Relaxed crystal structures

LaYN2 (R-3m), relaxed in HSE06:
{"group": "R-3m", "cell": {"a": 3.59, "c": 17.681}, "sites": [["Y", "3a", 0, 0, 0], ["La", "3b", 0, 0, 0.5], ["N", "6c", 0, 0, 0.2548]]}

Y2MgCS2 (P-3m1), relaxed in HSE06:
{"group": "P-3m1", "cell": {"a": 3.703, "c": 9.343}, "sites": [["C", "1a", 0, 0, 0], ["Mg", "1b", 0, 0, 0.5], ["Y", "2d", "1/3", "2/3", 0.1428], ["S", "2d", "1/3", "2/3", 0.6573]]}

Y3CNS (P3m1), relaxed in HSE06:
{"group": "P3m1", "cell": {"a": 3.623, "c": 9.207}, "sites": [["C", "1a", 0, 0, 0], ["Y", "1b", "1/3", "2/3", 0.1507], ["N", "1c", "2/3", "1/3", 0.3284], ["Y", "1a", 0, 0, 0.4505], ["S", "1b", "1/3", "2/3", 0.6503], ["Y", "1c", "2/3", "1/3", 0.8575]]}

Y3CNS (P3m1), relaxed in HSEsol:
{"group": "P3m1", "cell": {"a": 3.597, "c": 9.134}, "sites": [["C", "1a", 0, 0, 0], ["Y", "1b", "1/3", "2/3", 0.1513], ["N", "1c", "2/3", "1/3", 0.3279], ["Y", "1a", 0, 0, 0.4507], ["S", "1b", "1/3", "2/3", 0.6503], ["Y", "1c", "2/3", "1/3", 0.857]]}

LaYCS (R3m), relaxed in HSE06:
{"group": "R3m", "cell": {"a": 3.841, "c": 19.828}, "sites": [["C", "3a", 0, 0, 0], ["Y", "3a", 0, 0, 0.2632], ["S", "3a", 0, 0, 0.5096], ["La", "3a", 0, 0, 0.7377]]}

Y3C2Cl (P-3m1), relaxed in HSE06:
{"group": "P-3m1", "cell": {"a": 3.657, "c": 9.74}, "sites": [["Y", "1a", 0, 0, 0], ["Cl", "1b", 0, 0, 0.5], ["C", "2d", "1/3", "2/3", 0.1637], ["Y", "2d", "1/3", "2/3", 0.7233]]}

Y2CS (Fd-3m), relaxed in HSE06:
{"group": "Fd-3m", "origin": 2, "cell": {"a": 10.647}, "sites": [["C", "16c", 0, 0, 0], ["S", "16d", 0.5, 0.5, 0.5], ["Y", "32e", 0.2377, 0.2377, 0.2377]]}

LaY3C2S2 (R-3m), relaxed in HSE06:
{"group": "R-3m", "cell": {"a": 7.575, "c": 19.458}, "sites": [["C", "3a", 0, 0, 0], ["C", "9e", 0.5, 0, 0], ["S", "3b", 0, 0, 0.5], ["S", "9d", 0.5, 0, 0.5], ["La", "6c", 0, 0, 0.2607], ["Y", "18h", 0.5001, 0.4999, 0.2638]]}

Y6MgC3S4 (R-3m), relaxed in HSE06:
{"group": "R-3m", "cell": {"a": 3.707, "c": 66.12}, "sites": [["C", "3a", 0, 0, 0], ["Mg", "3b", 0, 0, 0.5], ["Y", "6c", 0, 0, 0.0759], ["S", "6c", 0, 0, 0.1445], ["Y", "6c", 0, 0, 0.2171], ["S", "6c", 0, 0, 0.2853], ["Y", "6c", 0, 0, 0.3535], ["C", "6c", 0, 0, 0.4294]]}

Y2CS (P63/mmc), relaxed in HSE06:
{"group": "P6_3/mmc", "cell": {"a": 3.706, "c": 25.556}, "sites": [["S", "2a", 0, 0, 0], ["S", "2c", "1/3", "2/3", 0.25], ["Y", "4f", "1/3", "2/3", 0.072], ["C", "4f", "1/3", "2/3", 0.6243], ["Y", "4e", 0, 0, 0.1763]]}

Y2CS (C2/m), relaxed in HSE06:
{"group": "C2/m", "cell": {"a": 6.729, "b": 3.743, "c": 12.96, "beta": 96.67}, "sites": [["C", "4i", 0.0851, 0, 0.0306], ["Y", "4i", 0.406, 0, 0.1169], ["S", "4i", 0.7826, 0, 0.2565], ["Y", "4i", 0.1414, 0, 0.3888]]}
